Relaxed point defects in Cd5ZnO6 (C2/m)

Each is one defect in a periodic cell, named by the atoms that it adds and removes. Nearby atoms may have rearranged, and its site needn't be the most stable one. Unless it was free, the lattice is the bulk crystal's, which may come from another functional.

One interstitial Li atom (Cd30LiO36Zn6, charge +1), relaxed in r2SCAN:
73
Lattice="-6.6338 -4.9304 -5.349 -6.6338 4.9304 -5.349 3.7695 0 -10.6991" pbc="T T T"
Cd -9.445 0.001 -21.311
Zn -7.584 0.001 -18.709
O -9.325 0 -17.493
O -6.671 -1.602 -17.39
O -6.673 1.597 -17.394
Cd -11.352 0 -16.072
Cd -5.687 0.001 -16.062
Cd -5.722 -3.268 -15.969
Cd -2.898 -1.65 -16.036
Cd -2.897 1.651 -16.034
Cd -5.721 3.267 -15.969
O -1.859 -3.337 -14.656
O -1.857 3.341 -14.654
O -4.71 -1.549 -14.643
O -7.719 0.001 -14.644
O -2.06 -0.001 -14.6
O -4.712 1.553 -14.645
Cd -3.775 -3.276 -13.362
Cd -6.636 -1.615 -13.391
Cd -0.926 -1.632 -13.375
Zn -9.495 0 -13.395
Cd -6.635 1.615 -13.391
Cd -0.924 1.632 -13.377
Cd -3.776 3.276 -13.362
Zn -3.8 0 -13.349
O -5.715 -3.386 -12.088
O -2.865 -1.553 -12.052
O -8.592 -1.529 -12.124
O -11.277 0.001 -12.138
O -5.568 -0.001 -12.104
O 0.168 0 -12.122
O -8.593 1.527 -12.125
O -2.866 1.549 -12.056
O -5.711 3.38 -12.086
Cd -7.517 -3.114 -10.788
Cd -7.516 3.116 -10.787
Cd -1.904 -3.283 -10.696
Cd -4.707 -1.624 -10.688
Cd -7.617 0 -10.706
Cd -1.895 0.001 -10.671
Cd -4.707 1.625 -10.69
Cd -1.903 3.283 -10.696
O -3.774 -3.368 -9.345
O -6.605 -1.554 -9.344
O -0.926 -1.531 -9.253
O 1.784 0.001 -9.268
O -0.929 1.535 -9.255
O -6.606 1.557 -9.346
O -3.771 3.373 -9.343
O -9.623 0 -9.247
O -3.924 0.001 -9.231
Cd -5.706 -3.303 -8.052
Zn -5.737 0.001 -8.061
Cd -5.706 3.303 -8.05
Cd -8.548 -1.662 -8.036
Cd -2.861 -1.629 -7.989
Zn 0.001 0 -7.996
Cd -2.859 1.63 -7.989
Cd -8.547 1.662 -8.037
O -4.849 -1.598 -6.785
O -7.464 0.002 -6.793
O -4.847 1.598 -6.784
O -7.612 -3.332 -6.646
O -1.816 -0.001 -6.578
O -7.612 3.33 -6.644
Cd -3.812 -3.299 -5.373
Cd -4.069 -0.001 -5.437
Cd -3.811 3.301 -5.373
Li -1.994 0.001 -4.48
O -2.844 -1.603 -4.111
O -2.843 1.607 -4.113
O -0.3 -0.003 -3.811
Zn -1.755 -0.002 -2.23
